Relaxed surfaces of InAl4P5 (I-4)

Miller indices refer to the conventional cell with roughly a = 8.8 Å, c = 5.6 Å. A slab's termination, or an adsorbate's site, needn't be the most stable one. Unless it was free, the lattice is the bulk crystal's, which may come from another functional.

A (120) slab (24 Al, 6 In and 30 P atoms), relaxed in r2SCAN:
60
Lattice="5.562 0 0 0 19.638 0 0 0 24.3638" pbc="T T F"
P 1.495 0.047 6.97
P 1.261 11.634 7.072
P 1.229 15.84 7.084
P 1.353 3.935 7.161
P 1.387 7.828 7.168
In 2.482 13.745 7.644
Al 2.489 1.999 7.714
Al 2.464 17.706 7.678
Al 2.478 5.874 7.757
Al 2.469 9.781 7.754
In 0.106 0.007 9.127
Al 0.084 7.877 9.132
Al 0.105 11.737 9.135
Al 0.092 3.933 9.154
P 4.336 5.903 9.156
Al 0.099 15.722 9.159
P 4.194 2.069 9.293
P 4.256 9.811 9.265
P 4.372 13.731 9.317
P 4.182 17.582 9.25
P 1.555 11.795 11.053
P 1.469 15.711 11.148
P 1.37 3.823 11.184
P 1.355 7.957 11.167
Al 2.851 9.808 11.213
Al 2.88 13.776 11.195
Al 2.874 17.649 11.246
Al 2.866 1.971 11.28
In 2.856 5.894 11.258
P 1.558 19.629 11.264
Al 0.093 0.025 13.118
In 0.075 11.78 13.106
Al 0.085 15.703 13.083
P 4.339 17.684 13.1
P 4.25 1.963 13.216
Al 0.099 3.898 13.169
Al 0.07 7.866 13.15
P 4.136 9.717 13.197
P 4.151 13.851 13.18
P 4.336 5.879 13.31
P 1.591 3.943 15.046
P 1.401 0.093 15.114
P 1.475 7.864 15.099
P 1.413 15.605 15.071
Al 2.88 1.952 15.205
Al 2.886 5.937 15.229
Al 2.865 9.797 15.232
P 1.555 11.771 15.208
Al 2.873 13.741 15.21
In 2.887 17.667 15.237
Al 5.25 7.893 16.61
Al 5.259 11.801 16.607
In 5.263 3.93 16.72
Al 5.27 15.675 16.65
Al 5.245 19.606 16.686
P 4.168 9.846 17.195
P 4.134 13.739 17.203
P 4.01 1.834 17.28
P 4.042 6.04 17.292
P 4.276 17.627 17.394

A (312) slab (24 Al, 6 In and 30 P atoms), relaxed in r2SCAN with the first 20 atoms held:
60
Lattice="6.8043 0 0 2.2579 16.0416 0 0 0 24.4004" pbc="T T F"
P 2.209 8.76 11.1
In 0 0 11.212
P 6.785 2.544 11.222
Al 4.51 3.218 11.196
Al 2.25 6.39 11.22
Al 6.816 9.647 11.199
P 6.797 12.031 11.212
Al 4.549 12.829 11.234
P 4.657 15.194 11.192
P 4.474 5.585 11.335
P 3.346 2.346 13.065
Al 1.148 3.232 13.164
P 1.129 5.617 13.177
Al 5.686 6.414 13.199
P 5.793 8.78 13.157
In 3.394 9.627 13.177
P 3.375 12.171 13.187
Al 7.904 12.845 13.161
Al 5.644 16.018 13.185
P 7.869 15.212 13.3
P 4.559 5.598 6.983
P 7.055 12.044 7.098
P 4.593 15.477 7.118
P 6.851 2.492 7.208
P 2.37 8.843 7.152
Al 0.267 0.253 7.734
Al 4.789 3.416 7.724
Al 2.601 6.597 7.696
Al 7.16 9.831 7.734
In 4.828 13.048 7.653
P 7.846 15.165 9.124
Al 3.38 0.009 9.165
Al 1.11 3.184 9.2
In 5.639 6.394 9.172
Al 3.35 9.604 9.167
Al 7.904 12.778 9.188
P 3.368 2.391 9.268
P 1.227 5.548 9.252
P 5.632 8.936 9.253
P 3.323 11.975 9.368
P 6.723 11.959 15.027
P 6.886 2.353 15.099
P 4.482 5.728 15.14
P 4.494 15.222 15.141
In 4.489 3.189 15.222
Al 2.201 6.409 15.203
Al 6.767 9.593 15.201
Al 4.519 12.824 15.193
Al 9.043 16.027 15.239
P 2.19 8.784 15.273
Al 5.984 6.659 16.644
Al 3.65 0.251 16.679
Al 1.421 3.402 16.683
Al 3.741 9.817 16.667
In 8.22 13.054 16.731
P 1.189 5.649 17.204
P 5.778 8.885 17.226
P 3.645 12.053 17.254
P 7.994 15.48 17.293
P 3.387 2.43 17.411

A (211) slab (16 Al, 4 In and 20 P atoms), relaxed in r2SCAN with the first 14 atoms held:
40
Lattice="6.8043 0 0 3.3945 9.8257 0 0 0 26.8992" pbc="T T F"
In 1.137 1.958 11.375
P 3.535 1.124 11.525
Al 6.822 8.64 12.039
P 9.07 7.854 12.177
Al 2.285 5.515 12.641
P 4.482 4.627 12.722
Al 4.523 2.329 13.313
P 6.747 1.563 13.587
Al 3.373 9.041 13.924
P 5.648 8.386 14.084
In 5.668 5.892 14.583
P 8.066 5.058 14.733
Al 1.155 2.748 15.247
P 3.402 1.962 15.385
P 3.303 0.833 7.514
P 6.904 3.691 7.472
Al 1.195 1.667 8.065
P 9.181 7.12 8.092
In 6.992 8.343 8.431
Al 8.426 5.023 8.697
P 5.03 3.891 8.762
Al 4.543 1.66 9.379
P 6.657 0.592 9.597
Al 3.335 8.088 10.033
P 5.594 7.426 10.37
Al 5.707 5.054 10.698
P 7.981 4.45 10.929
Al 6.752 9.447 15.845
P 8.976 8.578 15.933
Al 2.21 6.297 16.54
P 4.451 5.511 16.807
Al 4.528 3.17 17.177
P 6.797 2.45 17.291
Al 6.045 6.676 18.014
P 5.629 8.994 18.028
In 9.871 9.802 18.022
Al 1.492 3.667 18.553
P 8.104 5.978 18.729
Al 3.919 0.551 18.931
P 3.521 2.8 19.301

A (101) slab (12 Al, 3 In and 15 P atoms), relaxed in r2SCAN with the first 12 atoms held:
30
Lattice="6.8043 0 0 1.1366 6.7087 0 0 0 28.1692" pbc="T T F"
P 5.725 0.31 11.601
In 5.668 4.788 11.869
P 3.269 5.175 12.623
Al 2.246 3.041 12.796
P 6.853 3.377 13.622
Al 5.689 1.318 13.748
P 3.414 1.662 14.328
Al 3.376 6.341 14.682
P 7.933 6.702 15.393
Al 6.813 4.613 15.648
P 4.588 5.098 16.3
In 3.394 2.868 16.568
P 4.411 0.577 7.752
In 0.19 0.857 7.805
Al 4.658 5.344 8.547
P 2.321 5.295 8.774
Al 1.183 3.183 9.062
P 5.706 3.574 9.604
Al 4.486 1.515 9.92
P 2.271 1.878 10.708
Al 2.264 6.468 10.942
P 1.002 3.32 17.269
Al 6.932 1.125 17.504
P 4.685 1.326 18.221
Al 4.546 6.059 18.528
P 1.32 0.18 19.303
Al 7.306 3.624 19.545
Al 3.948 2.79 19.855
P 5.331 4.618 20.27
P 1.838 1.977 20.6
